Relaxed crystal structures

Rb3P2Br9 (P-3m1), relaxed in r2SCAN+rVV10:
{"group": "P-3m1", "cell": {"a": 7.411, "c": 9.082}, "sites": [["Rb", "1a", 0, 0, 0], ["Rb", "2d", "1/3", "2/3", 0.3173], ["P", "2d", "1/3", "2/3", 0.81], ["Br", "3e", 0.5, 0, 0], ["Br", "6i", 0.1751, 0.8249, 0.6676]]}

K3Bi2Br9 (P1), relaxed in r2SCAN+rVV10:
{"group": "P1", "cell": {"a": 7.478, "b": 7.985, "c": 10.456, "alpha": 69.67, "beta": 85.14, "gamma": 57.91}, "sites": [["K", "1a", 0, 0, 0], ["K", "1a", 0.0612, 0.7357, 0.6586], ["K", "1a", 0.6198, 0.5632, 0.3961], ["Bi", "1a", 0.3176, 0.2814, 0.1922], ["Bi", "1a", 0.2925, 0.1725, 0.5905], ["Br", "1a", -0.0692, 0.3935, 0.7045], ["Br", "1a", 0.0592, 0.1249, 0.3993], ["Br", "1a", 0.1682, 0.5908, 0.3432], ["Br", "1a", 0.3891, 0.8028, 0.7884], ["Br", "1a", 0.4434, 0.9667, 0.09], ["Br", "1a", 0.6147, 0.3741, 0.1], ["Br", "1a", 0.6414, 0.9532, 0.4396], ["Br", "1a", 0.5473, 0.2512, 0.7068], ["Br", "1a", -0.0093, 0.5981, -0.0158]]}
